Relaxed structures from a DFT study of these cases:
- atomic O on the Pt(111) surface; 2.1 O atoms/nm²
- subsurface interstitial O under the Pt(111) surface; 2.1 O atoms/nm²
- inward diffusion of O at the Pt(111) surface; 2.1 O atoms/nm²
- outward diffusion of O at the Pt(111) surface; 2.1 O atoms/nm²
- the transition state for diffusion of O into the Pt(111) surface; 2.1 O atoms/nm²

They can include metastable forms, forms that only their symmetry keeps from distorting, and reference structures, such as a clean host or a free molecule. Many lattices were held, and may come from another functional. Learned potentials proposed many of the starting structures, and made any amorphous part.

A slab (1 O and 42 Pt atoms), relaxed in rev-vdW-DF2 with the first 14 atoms held:
43
Lattice="7.3901 0 0 -3.695 6.4 0 0 0 24.9" pbc="T T F"
Pt 4.223 0.61 5.5
Pt -0.528 1.524 5.5
Pt 2.111 2.438 5.5
Pt 4.751 3.352 5.5
Pt 0 4.267 5.5
Pt 2.639 5.181 5.5
Pt -2.112 6.095 5.5
Pt 5.807 0.305 7.781
Pt 1.056 1.219 7.781
Pt 3.695 2.133 7.781
Pt -1.056 3.048 7.781
Pt 1.584 3.962 7.781
Pt 4.223 4.876 7.781
Pt -0.528 5.79 7.781
Pt -0.001 0.002 10.052
Pt 2.642 0.912 10.053
Pt 5.276 1.828 10.053
Pt 0.528 2.743 10.059
Pt 3.167 3.656 10.052
Pt -1.581 4.572 10.052
Pt 1.057 5.489 10.053
Pt 4.224 0.611 12.33
Pt -0.522 1.525 12.332
Pt 2.11 2.443 12.332
Pt 4.761 3.352 12.317
Pt -0.002 4.263 12.332
Pt 2.633 5.174 12.317
Pt -2.114 6.105 12.316
Pt 5.809 0.308 14.596
Pt 1.087 1.224 14.628
Pt 3.695 2.136 14.596
Pt -1.067 3.022 14.629
Pt 1.567 3.989 14.629
Pt 4.224 4.878 14.565
Pt -0.527 5.79 14.596
Pt 0.529 2.747 16.923
Pt 3.177 3.673 16.877
Pt -1.596 4.576 16.877
Pt -3.687 6.391 16.876
Pt 2.553 0.928 16.952
Pt 5.333 1.905 16.952
Pt 1.094 5.408 16.953
O 4.225 0.614 18.088

A slab (1 O and 42 Pt atoms), relaxed in rev-vdW-DF2 with the first 14 atoms held:
43
Lattice="7.3901 0 0 -3.695 6.4 0 0 0 24.9" pbc="T T F"
Pt 4.223 0.61 5.5
Pt -0.528 1.524 5.5
Pt 2.111 2.438 5.5
Pt 4.751 3.352 5.5
Pt 0 4.267 5.5
Pt 2.639 5.181 5.5
Pt -2.112 6.095 5.5
Pt 5.807 0.305 7.781
Pt 1.056 1.219 7.781
Pt 3.695 2.133 7.781
Pt -1.056 3.048 7.781
Pt 1.584 3.962 7.781
Pt 4.223 4.876 7.781
Pt -0.528 5.79 7.781
Pt 3.112 3.646 10.027
Pt 1.073 5.54 10.026
Pt -3.657 6.359 10.027
Pt 2.64 0.915 10.089
Pt 5.286 1.843 10.076
Pt 0.512 2.742 10.076
Pt -1.574 4.559 10.077
Pt -0.44 1.314 12.302
Pt 4.528 3.382 12.302
Pt 0.141 4.447 12.302
Pt 2.642 5.181 12.33
Pt 4.252 0.694 12.385
Pt 2.027 2.419 12.383
Pt -2.049 6.031 12.385
O -1.053 3.048 13.102
Pt 5.82 0.318 14.698
Pt 1.053 1.207 14.708
Pt 3.695 2.146 14.709
Pt 1.575 3.961 14.697
Pt 4.237 4.862 14.698
Pt -0.508 5.788 14.709
Pt -1.049 3.047 15.116
Pt 0.009 0.01 17.013
Pt 2.651 0.913 17.033
Pt 3.19 3.652 17.013
Pt 1.059 5.476 17.013
Pt 5.257 1.783 17.197
Pt 0.595 2.735 17.192
Pt -1.594 4.621 17.196

A slab (1 O and 42 Pt atoms), relaxed in rev-vdW-DF2 with the first 14 atoms held:
43
Lattice="7.3901 0 0 -3.695 6.4 0 0 0 24.9" pbc="T T F"
Pt 4.223 0.61 5.5
Pt -0.528 1.524 5.5
Pt 2.111 2.438 5.5
Pt 4.751 3.352 5.5
Pt 0 4.267 5.5
Pt 2.639 5.181 5.5
Pt -2.112 6.095 5.5
Pt 5.807 0.305 7.781
Pt 1.056 1.219 7.781
Pt 3.695 2.133 7.781
Pt -1.056 3.048 7.781
Pt 1.584 3.962 7.781
Pt 4.223 4.876 7.781
Pt -0.528 5.79 7.781
Pt 5.289 1.791 10.009
Pt 3.13 3.667 10.008
Pt -1.557 4.599 10.01
Pt 2.637 0.924 10.094
Pt 0.519 2.736 10.094
Pt 1.056 5.485 10.09
Pt -3.685 6.396 10.096
Pt 4.749 3.351 12.098
Pt 4.203 0.607 12.39
Pt -0.537 1.533 12.403
Pt 2.122 2.438 12.4
Pt 0.009 4.248 12.392
Pt 2.65 5.196 12.393
Pt -2.117 6.081 12.404
O 4.752 3.347 14.131
Pt 5.74 0.373 14.716
Pt 1.682 3.975 14.716
Pt -0.56 5.688 14.718
Pt 1.056 1.21 14.774
Pt 3.534 1.92 14.816
Pt -0.797 3.002 14.824
Pt 4.123 5.109 14.827
Pt 1.057 5.473 17.012
Pt 7.358 0.045 17.143
Pt 2.608 0.845 17.14
Pt 5.264 1.827 17.051
Pt 0.596 2.73 17.142
Pt 3.186 3.649 17.051
Pt -1.585 4.539 17.05

A slab (1 O and 42 Pt atoms), relaxed in rev-vdW-DF2 with the first 14 atoms held:
43
Lattice="7.3901 0 0 -3.695 6.4 0 0 0 24.9" pbc="T T F"
Pt 4.223 0.61 5.5
Pt -0.528 1.524 5.5
Pt 2.111 2.438 5.5
Pt 4.751 3.352 5.5
Pt 0 4.267 5.5
Pt 2.639 5.181 5.5
Pt -2.112 6.095 5.5
Pt 5.807 0.305 7.781
Pt 1.056 1.219 7.781
Pt 3.695 2.133 7.781
Pt -1.056 3.048 7.781
Pt 1.584 3.962 7.781
Pt 4.223 4.876 7.781
Pt -0.528 5.79 7.781
Pt 2.644 0.92 10.05
Pt -1.591 4.573 10.05
Pt -0.003 0.004 10.059
Pt 5.282 1.828 10.06
Pt 0.525 2.739 10.06
Pt 3.167 3.657 10.06
Pt 1.059 5.478 10.05
Pt 4.25 0.576 12.307
Pt 2.12 2.45 12.346
Pt 4.736 3.353 12.347
Pt -0.043 4.259 12.307
Pt 2.646 5.167 12.345
Pt -2.097 6.136 12.305
Pt -0.528 1.523 12.357
Pt 5.867 0.242 14.646
Pt 1.081 1.299 14.647
Pt 3.779 1.938 14.581
Pt -1.136 3.026 14.645
Pt 1.378 3.987 14.582
Pt 4.35 5.043 14.581
Pt -0.526 5.788 14.626
O 3.17 3.653 15.457
Pt 2.651 0.916 16.981
Pt 5.282 1.809 16.995
Pt 0.521 2.747 16.999
Pt -1.589 4.568 16.981
Pt 1.067 5.467 16.983
Pt -3.678 6.398 16.995
Pt 3.176 3.651 17.513
